Relaxed point defects in BiZnCl4 (P4/nnc)

Each is one defect in a periodic cell, named by the atoms that it adds and removes. Nearby atoms may have rearranged, and its site needn't be the most stable one. Unless it was free, the lattice is the bulk crystal's, which may come from another functional.

One Bi vacancy (Bi11Cl48Zn12, net moment 1 μB), relaxed in r2SCAN:
71
Lattice="7.5185 7.5185 0 -7.5185 0 -12.1112 -15.0371 0 12.1112" pbc="T T T"
Cl -2.258 6.488 -10.665
Bi -3.765 3.757 -7.652
Cl -10.111 1.291 -7.523
Cl -6.222 2.576 -7.517
Cl -1.31 4.95 -7.531
Cl -4.956 6.229 -7.532
Zn -11.292 0.005 -6.063
Zn -7.512 3.748 -6.057
Zn -0.023 3.77 -6.075
Cl -12.486 1.285 -4.594
Cl -4.924 1.277 -4.595
Cl -8.806 2.569 -4.595
Cl -1.301 2.589 -4.603
Cl 1.284 4.943 -4.604
Cl -6.236 4.953 -4.594
Cl -10.106 6.232 -4.608
Cl -2.585 6.236 -4.593
Bi -11.297 3.765 -4.495
Bi -3.748 3.751 -4.493
Bi -15.079 0.041 -1.592
Bi 0.045 7.48 -1.587
Cl -2.264 1.032 -1.464
Cl -17.534 1.181 -1.468
Cl -9.967 1.158 -1.482
Cl 1.033 2.259 -1.47
Cl -13.899 2.481 -1.464
Cl -6.323 2.474 -1.479
Cl -8.712 5.049 -1.477
Cl -1.135 5.04 -1.469
Cl 2.501 6.341 -1.47
Cl -5.07 6.357 -1.478
Cl -12.77 6.49 -1.466
Zn -18.914 0.016 -0.016
Zn 0.007 3.641 -0.013
Zn -7.516 3.762 -0.018
Zn -15.045 3.88 -0.012
Zn -3.757 7.517 -0.011
Zn 3.879 7.505 -0.015
Cl -20.295 1.033 1.447
Cl -5.038 1.138 1.435
Cl -12.562 1.194 1.448
Cl -1.029 2.269 1.442
Cl -8.679 2.45 1.448
Cl -16.214 2.499 1.439
Cl 1.18 5.022 1.436
Cl -14.005 5.253 1.44
Cl -2.469 6.323 1.448
Cl -9.997 6.384 1.437
Cl -6.358 5.07 1.454
Bi -15.074 0.044 1.557
Bi 0.04 7.477 1.563
Bi -3.754 3.741 4.466
Bi -11.287 3.772 4.462
Cl -17.613 1.286 4.572
Cl -10.086 1.283 4.563
Cl -13.76 2.595 4.563
Cl -6.235 2.552 4.566
Cl -8.802 4.936 4.564
Cl -1.288 4.932 4.581
Cl -12.446 6.219 4.574
Cl -4.951 6.232 4.568
Zn -11.287 0.009 6.028
Zn -7.514 3.748 6.034
Zn -11.262 7.497 6.046
Cl -12.464 1.298 7.486
Cl -8.81 2.564 7.501
Cl -6.229 4.927 7.495
Cl -10.086 6.21 7.503
Bi -11.282 3.755 7.621
Cl -8.548 5.262 10.641
Bi -15.036 0.001 12.1
